Relaxed structures: amorphous SiO2/HfO2 with an oxide layer of 50% Th and 50% Ti

Each slab has the added oxide between SiO2 below and HfO2 above. Learned potentials melted, quenched and relaxed it. DFT then relaxed only its middle, for up to 12 steps.

A slab (Hf24O112Si24Th4Ti4), relaxed in r2SCAN:
168
Lattice="10.5 0 0 0 10.5 0 0 0 29" pbc="T T F"
O 8.124 0.929 5.038
O 9.106 3.44 5.238
O 7.974 6.078 5.182
O 0.269 1.223 5.31
O 7.489 8.835 5.255
O 5.513 0.102 5.351
Si 9.298 1.867 5.676
Si 7.098 10.354 5.699
O 2.879 0.58 5.85
O 4.642 2.486 5.943
Si 7.268 7.373 5.935
Si 8.251 4.642 5.96
O 5.643 7.14 5.975
O 1.047 9.253 6.114
Si 1.318 0.357 6.23
Si 4.408 0.924 6.234
O 6.774 4.021 6.16
O 4.247 4.987 6.197
O 2.831 7.26 6.294
Si 5.257 3.793 6.629
Si 4.265 6.544 6.617
Si 1.547 7.996 7.021
O 7.22 0.104 7.311
O 9.171 1.807 7.296
O 9.016 5.047 7.349
O 0.276 7.023 7.303
O 8.074 7.434 7.369
O 4.71 0.629 7.824
O 1.049 0.831 7.767
Si 9.333 6.546 7.923
O 5.75 8.758 8.128
O 5.366 3.629 8.242
O 4.401 6.579 8.239
Si 10.263 1.562 8.448
O 2.059 8.61 8.428
Si 6.03 10.327 8.365
O 2.837 3.448 8.801
Si 5.004 7.732 9.178
O 0.308 2.863 9.276
Si 4.363 3.558 9.443
O 9.277 6.528 9.507
O 9.469 0.663 9.575
O 6.684 0.35 9.765
Si 1.731 3.164 9.975
O 6.149 7.049 10.084
Si 2.196 8.375 10.06
O 3.856 8.329 10.168
O 4.634 2.228 10.322
O 4.73 4.816 10.396
Si 8.16 0.196 10.475
O 1.559 6.941 10.588
O 8.284 9.061 10.649
O 7.442 4.866 10.66
Si 8.815 5.724 10.824
O 2.165 1.878 10.925
Si 6.01 5.643 10.889
O 1.516 9.522 10.943
O 1.953 4.407 10.967
O 10.146 5.036 11.366
Si 1.147 5.679 11.538
Si 3.699 1.899 11.593
O 8.444 0.789 11.954
O 8.468 6.778 11.985
Si 8.302 8.347 12.085
O 4.017 0.464 12.223
Th 0.348 0.31 12.438
O 5.746 6.064 12.416
O 3.913 3.137 12.601
O 6.871 8.523 12.944
O 1.337 6.009 13.117
O 9.396 9.003 13.065
O 0.897 2.298 13.328
Si 5.8 7.291 13.45
O 4.407 8.09 13.575
Ti 3.68 9.803 13.598
O 1.962 9.873 13.883
Si 4.244 3.769 14.052
O 3.735 5.295 14.327
O 5.83 3.741 14.352
O 9.876 0.589 14.674
Th 7.896 10.119 14.653
Ti 2.125 5.99 14.786
O 6.46 6.696 14.804
O 4.432 0.208 15.014
O 3.283 2.809 14.999
O 7.148 1.494 15.317
Th 0.566 2.394 15.413
O 2.086 7.499 15.752
Hf 6.983 3.231 15.879
O 1.569 4.659 15.984
O 8.57 8.377 16.006
Ti 3.902 1.497 16.143
O 9.028 3.64 16.233
O 6.038 8.953 16.228
O 2.148 0.992 16.441
Ti 7.051 7.45 16.386
O 5.157 2.964 16.778
Th 1.868 9.204 17.199
O 6.83 5.803 17.669
O 10.394 0.301 17.842
O 4.287 0.561 17.824
O 0.002 8.212 17.902
O 3.844 8.422 17.936
Hf 1.955 4.612 18.038
O 3.756 5.646 17.99
O 7.324 0.281 18.09
O 7.239 3.284 18.094
O 0.123 5.581 18.074
O 0.55 3.032 18.201
O 7.28 8.222 18.212
Hf 9.184 4.108 18.264
Hf 5.57 9.452 18.253
Hf 5.269 4.205 18.406
Hf 8.949 9.393 18.438
O 3.271 3.165 18.634
Hf 0.176 1.412 19.463
Hf 7.239 1.665 19.537
Hf 3.694 7.031 19.515
O 1.933 8.044 19.518
Hf 3.856 1.487 19.58
Hf 7.179 6.761 19.598
Hf 0.215 6.952 19.555
O 9.043 2.665 19.692
O 5.497 2.735 19.802
O 5.464 8.012 19.803
O 2.01 0.594 19.892
O 8.808 5.403 19.91
O 8.978 7.986 19.942
O 5.51 0.207 20.026
O 9.033 0.184 20.049
O 1.95 5.491 19.956
O 5.51 5.465 20.036
O 0.228 1.379 21.673
O 3.728 1.387 21.669
O 7.228 1.387 21.671
O 0.232 6.629 21.676
O 3.729 6.638 21.674
O 7.228 6.639 21.677
O 0.231 4.104 21.867
O 3.729 4.112 21.87
O 7.232 4.113 21.864
O 0.229 9.353 21.858
O 3.73 9.36 21.871
O 7.228 9.36 21.87
Hf 1.979 5.225 22.159
Hf 5.481 5.229 22.155
Hf 8.983 5.227 22.158
Hf 1.978 10.474 22.151
Hf 5.479 10.477 22.157
Hf 8.98 10.476 22.152
Hf 0.229 2.636 23.258
Hf 3.728 2.639 23.255
Hf 7.229 2.643 23.254
Hf 0.229 7.891 23.256
Hf 3.728 7.889 23.26
Hf 7.229 7.892 23.261
O 1.978 1.344 23.623
O 5.476 1.349 23.626
O 8.978 1.346 23.625
O 1.982 6.596 23.631
O 5.477 6.598 23.629
O 8.979 6.598 23.629
O 1.977 3.786 23.687
O 5.482 3.789 23.679
O 8.979 3.788 23.684
O 1.974 9.038 23.682
O 5.479 9.04 23.688
O 8.983 9.04 23.681

A slab (Hf24O112Si24Th4Ti4), relaxed in r2SCAN:
168
Lattice="10.5 0 0 0 10.5 0 0 0 29" pbc="T T F"
O 7.371 4.934 5.124
O 4.651 5.591 5.096
O 2.756 3.813 5.332
O 6.246 7.569 5.311
O 1.428 1.684 5.372
O 9.384 2.866 5.366
O 9.777 0.232 5.636
Si 6.162 5.963 5.614
O 4.251 1.66 5.798
Si 10.389 1.69 5.94
Si 3.29 5.213 5.915
O 2.093 6.323 5.927
O 6.211 10.37 5.937
Si 2.782 2.344 6.02
O 6.855 2.518 5.976
Si 8.045 3.649 5.953
O 8.3 8.687 6.084
O 0.492 8.458 6.274
Si 6.706 8.83 6.257
Si 5.757 1.38 6.412
Si 9.676 9.382 6.52
Si 1.117 7.121 6.966
O 6.214 5.723 7.219
O 8.59 4.231 7.393
O 3.717 4.89 7.445
O 10.267 6.33 7.452
O 10.495 1.789 7.572
O 2.528 2.356 7.639
O 6.161 8.542 7.754
O 5.701 1.542 8.024
O 9.468 9.701 8.09
Si 9.78 4.975 8.218
O 2.06 7.514 8.237
O 0.676 4.146 8.257
Si 5.046 5.304 8.251
Si 1.121 2.605 8.413
O 4.468 6.61 9.047
O 5.542 4.056 9.12
Si 6.305 8.888 9.327
Si 5.497 2.445 9.351
Si 2.941 6.957 9.512
O 9.051 5.325 9.592
Si 9.109 10.067 9.631
O 4.94 9.688 9.723
O 7.506 9.873 9.653
O 1.393 2.135 9.924
O 4.078 2.108 10.033
O 9.162 1.126 10.151
O 6.681 2.112 10.349
O 6.577 7.65 10.324
O 2.463 5.772 10.522
O 2.959 8.229 10.568
O 9.99 9.165 10.632
Si 2.708 1.732 10.767
Si 3.917 9.494 10.927
O 2.716 0.104 10.992
Si 8.094 1.914 11.091
Si 8.832 4.964 11.142
O 8.694 3.383 11.394
O 7.536 5.738 11.737
O 10.225 5.465 11.799
O 4.897 6.422 11.832
Si 6.431 6.913 11.755
O 2.655 2.366 12.226
Ti 3.222 5.907 12.265
Th 0.866 9.074 12.382
O 4.642 9.448 12.354
O 7.733 1.146 12.47
O 0.317 0.65 12.832
O 2.487 7.331 13.091
O 6.63 7.881 13.078
O 3.886 4.552 13.312
Si 10.387 5.707 13.382
O 5.37 1.987 13.499
Ti 3.756 2.814 13.6
O 10.246 7.329 13.65
Si 5.507 8.967 13.681
Si 6.8 1.263 13.805
O 1.297 5.13 13.928
O 9.072 5.077 14.103
O 6.41 10.22 14.244
O 1.842 9.753 14.369
Ti 0.906 1.041 14.461
O 4.541 8.352 14.799
O 7.597 2.138 14.904
O 2.563 2.464 14.945
O 0.116 2.833 15.051
O 10.181 0.323 15.477
Th 2.443 7.632 15.473
Hf 8.796 3.592 15.554
Ti 1.546 4.074 15.612
Th 8.853 7.018 15.775
O 3.002 5.266 16.003
O 7.477 5.154 16.096
O 10.46 5.139 16.199
O 0.224 8.011 16.203
O 8.384 8.709 17.498
O 2.338 8.778 17.519
Th 0.05 10.044 17.516
O 8.86 3.547 17.642
O 1.674 3.632 17.558
O 1.998 0.879 17.816
O 5.276 3.725 17.769
O 8.612 0.841 17.877
O 5.314 0.946 17.918
O 5.266 6.216 17.869
O 5.306 8.948 17.874
Hf 3.576 4.945 18.043
O 1.773 6.179 18.03
O 8.847 6.181 17.983
Hf 6.934 4.911 18.081
Hf 0.073 4.944 18.266
Hf 6.971 10.145 18.27
Hf 3.665 10.179 18.297
Hf 1.758 2.235 19.327
Hf 8.815 2.225 19.348
O 0.061 8.628 19.308
Hf 5.285 2.377 19.357
Hf 1.856 7.59 19.422
Hf 5.297 7.559 19.402
Hf 8.771 7.592 19.429
O 7.092 3.438 19.515
O 3.447 3.454 19.464
O 0.055 3.434 19.593
O 7.078 8.753 19.733
O 0.058 0.941 19.759
O 3.582 6.198 19.805
O 7.027 6.2 19.789
O 3.551 8.761 19.752
O 7.02 0.94 19.874
O 3.556 0.965 19.879
O 0.023 6.202 19.907
O 1.797 2.093 21.513
O 5.291 2.091 21.507
O 8.8 2.094 21.506
O 1.797 7.341 21.51
O 5.295 7.342 21.51
O 8.798 7.345 21.507
O 1.795 4.819 21.703
O 5.292 4.821 21.699
O 8.794 4.822 21.7
O 1.798 10.068 21.701
O 5.293 10.07 21.706
O 8.797 10.074 21.701
Hf 0.048 0.69 21.994
Hf 3.545 0.689 21.999
Hf 7.045 0.688 21.992
Hf 0.044 5.939 21.993
Hf 3.544 5.94 21.995
Hf 7.044 5.939 21.993
Hf 1.795 3.355 23.095
Hf 5.293 3.354 23.088
Hf 8.795 3.353 23.088
Hf 1.795 8.604 23.093
Hf 5.295 8.603 23.094
Hf 8.796 8.606 23.09
O 0.045 2.065 23.465
O 3.546 2.066 23.468
O 7.046 2.064 23.458
O 0.042 4.506 23.519
O 3.545 4.507 23.521
O 7.042 4.504 23.515
O 0.045 7.316 23.461
O 3.545 7.314 23.465
O 7.046 7.315 23.462
O 0.046 9.757 23.519
O 3.544 9.756 23.525
O 7.045 9.755 23.518

A slab (Hf24O112Si24Th4Ti4), relaxed in r2SCAN:
168
Lattice="10.5 0 0 0 10.5 0 0 0 30" pbc="T T F"
O 0.847 8.879 5.489
O 0.932 1.259 5.704
O 0.265 6.257 5.816
O 2.784 7.264 5.831
Si 1.23 7.497 6.259
Si 0.783 10.255 6.34
O 1.045 3.868 6.409
O 5.348 8.243 6.441
O 8.918 4.305 6.478
O 4.71 5.647 6.569
Si 10.377 4.962 6.723
Si 4.135 7.156 6.688
Si 1.398 2.364 6.833
O 9.794 10.191 6.936
O 8.168 1.87 7.059
O 2.973 2.084 7.135
O 4.761 0.127 7.225
O 6.418 3.913 7.256
Si 7.937 3.423 7.433
O 7.31 9.97 7.441
O 2.071 10.156 7.358
Si 5.804 9.42 7.509
Si 8.584 0.428 7.683
Si 3.33 0.616 7.764
Si 5.347 4.935 7.884
O 1.03 7.616 7.888
O 0.608 2.029 8.214
O 3.703 7.353 8.247
O 10.328 5.417 8.285
O 4.253 4.157 8.794
O 5.888 6.121 8.906
O 8.192 3.64 9.006
O 5.713 8.797 9.013
Si 0.256 6.779 9.053
O 9.165 0.664 9.205
Si 4.938 7.411 9.303
O 3.46 0.611 9.372
O 9.559 7.904 9.435
Si 0.054 1.457 9.63
O 5.585 1.983 10.062
Si 4.543 3.221 10.169
O 1.207 0.718 10.492
Si 8.802 3.59 10.474
O 10.093 2.657 10.578
O 0.722 6.463 10.613
Si 2.788 0.976 10.744
O 4.293 7.688 10.778
Si 9.033 8.596 10.83
O 7.691 9.452 10.759
O 3.187 2.559 10.901
O 9.174 5.027 10.969
O 5.21 4.281 11.22
O 7.634 3.036 11.434
Th 6.515 0.63 11.655
Si 10.035 6.119 11.743
O 10.087 9.453 11.737
O 3.614 10.365 11.661
O 8.84 7.287 11.849
Si 4.134 8.81 11.975
Si 6.409 3.854 12.233
O 5.62 9.017 12.605
O 6.957 5.168 12.95
O 5.999 2.566 13.122
O 3.091 8.217 13.055
O 8.039 0.646 13.274
O 0.219 1.193 13.257
O 10.433 5.775 13.25
Ti 9.692 10.157 13.387
Th 7.015 7.207 13.774
O 2.751 1.114 14.198
O 4.782 6.531 14.295
O 8.569 8.72 14.35
O 9.035 3.487 14.359
Si 3.592 7.652 14.482
Si 1.157 0.875 14.557
O 3.609 3.604 14.822
Ti 9.775 4.975 14.845
O 0.561 9.854 14.771
Si 3.816 1.97 15.11
Th 7.413 2.14 15.151
O 5.295 1.371 15.263
O 2.503 6.744 15.261
O 4.277 8.86 15.368
O 8.213 5.932 15.499
Ti 4.034 5.186 15.696
O 0.763 1.835 15.785
O 5.751 4.688 15.985
O 8.352 0.48 16.141
O 0.512 4.618 16.101
O 6.607 8.044 16.168
Hf 8.432 9.066 16.41
O 3.248 1.868 16.631
Si 5.079 8.357 16.742
Hf 1.552 3.12 17.007
Ti 7.199 5.254 17.039
O 9.888 7.843 16.977
O 8.02 3.691 17.131
O 4.281 7.036 17.166
O 3.13 4.606 17.279
Th 1.754 7.692 17.364
O 2.643 9.682 17.362
O 5.274 9.431 18.017
Hf 3.768 0.534 18.203
O 7.931 9.008 18.433
O 0.278 2.825 18.532
O 5.806 5.222 18.556
O 8.264 5.807 18.609
O 0.474 6.098 18.729
O 5.273 2.227 18.76
O 2.688 2.294 18.844
O 0.456 9.035 18.893
Hf 4.163 3.912 18.98
Hf 9.037 3.774 19.061
Hf 9.412 7.619 19.071
O 8.191 2.024 19.26
O 2.477 7.523 19.81
Hf 6.417 9.028 19.892
O 3.098 0 19.955
O 2.541 4.309 20.183
Hf 6.591 2.288 20.316
Hf 1.293 2.456 20.297
Hf 6.666 5.835 20.316
Hf 1.448 5.965 20.444
O 7.782 7.557 20.404
O 7.687 4.109 20.545
Hf 1.59 9.347 20.466
O 6.043 0.361 20.646
O 5.313 7.501 20.606
O 5.199 4.032 20.741
O 10.466 4.03 20.708
O 0.519 0.64 20.756
O 0.022 7.517 20.84
O 3.504 2.3 22.349
O 8.752 2.298 22.346
O 3.499 5.792 22.352
O 8.749 5.792 22.353
O 3.503 9.291 22.353
O 8.751 9.289 22.351
O 0.777 2.294 22.546
O 6.028 2.293 22.541
O 6.026 5.792 22.549
O 0.777 9.291 22.549
O 6.027 9.292 22.546
O 0.775 5.793 22.555
Hf 4.915 0.543 22.835
Hf 10.165 0.543 22.833
Hf 4.911 4.042 22.834
Hf 10.162 4.043 22.838
Hf 4.912 7.54 22.836
Hf 10.162 7.542 22.842
Hf 2.249 2.293 23.933
Hf 7.499 2.293 23.93
Hf 2.248 5.791 23.938
Hf 7.497 5.791 23.936
Hf 2.248 9.291 23.937
Hf 7.497 9.291 23.934
O 3.542 0.545 24.305
O 8.791 0.545 24.3
O 3.54 4.042 24.308
O 8.791 4.042 24.31
O 3.539 7.542 24.306
O 8.789 7.543 24.312
O 1.102 0.544 24.36
O 6.352 0.544 24.359
O 1.099 4.041 24.365
O 6.349 4.041 24.359
O 1.099 7.545 24.369
O 6.349 7.543 24.362
